Relaxed surfaces of Ba2GaO3ZnAs (P4/nmm)

Miller indices refer to the conventional cell with roughly a = 4.1 Å, c = 17.1 Å. A slab's termination, or an adsorbate's site, needn't be the most stable one. Unless it was free, the lattice is the bulk crystal's, which may come from another functional.

A (001) slab (2 As, 4 Ba, 2 Ga, 6 O and 2 Zn atoms), relaxed in r2SCAN+rVV10:
16
Lattice="3.9826 0 0 0 3.9826 0 0 0 30.1791" pbc="T T F"
O 2.987 2.987 7.746
Ba 0.996 0.996 7.929
Ga 2.987 2.987 9.6
O 2.987 0.996 9.964
O 0.996 2.987 9.964
Ba 0.996 0.996 11.774
As 2.987 2.987 13.554
Zn 2.987 0.996 15.09
Zn 0.996 2.987 15.09
As 0.996 0.996 16.625
Ba 2.987 2.987 18.405
O 2.987 0.996 20.215
O 0.996 2.987 20.215
Ga 0.996 0.996 20.579
Ba 2.987 2.987 22.25
O 0.996 0.996 22.433

A (001) slab (4 As, 8 Ba, 4 Ga, 12 O and 4 Zn atoms), relaxed in r2SCAN+rVV10 with the first 18 atoms held:
32
Lattice="3.9826 0 0 0 3.9826 0 0 0 46.9995" pbc="T T F"
Zn 2.987 0.996 15.09
Zn 0.996 2.987 15.09
As 0.996 0.996 16.617
Ba 2.987 2.987 18.302
O 2.987 0.996 20.065
O 0.996 2.987 20.065
Ga 0.996 0.996 20.417
Ba 2.987 2.987 22.077
O 0.996 0.996 22.279
O 2.987 2.987 24.72
Ba 0.996 0.996 24.923
Ga 2.987 2.987 26.582
O 2.987 0.996 26.935
O 0.996 2.987 26.935
Ba 0.996 0.996 28.698
As 2.987 2.987 30.382
Zn 2.987 0.996 31.91
Zn 0.996 2.987 31.91
O 2.987 2.987 7.746
Ba 0.996 0.996 7.929
Ga 2.987 2.987 9.6
O 2.987 0.996 9.964
O 0.996 2.987 9.964
Ba 0.996 0.996 11.774
As 2.987 2.987 13.554
As 0.996 0.996 33.446
Ba 2.987 2.987 35.225
O 2.987 0.996 37.036
O 0.996 2.987 37.036
Ga 0.996 0.996 37.4
Ba 2.987 2.987 39.071
O 0.996 0.996 39.253
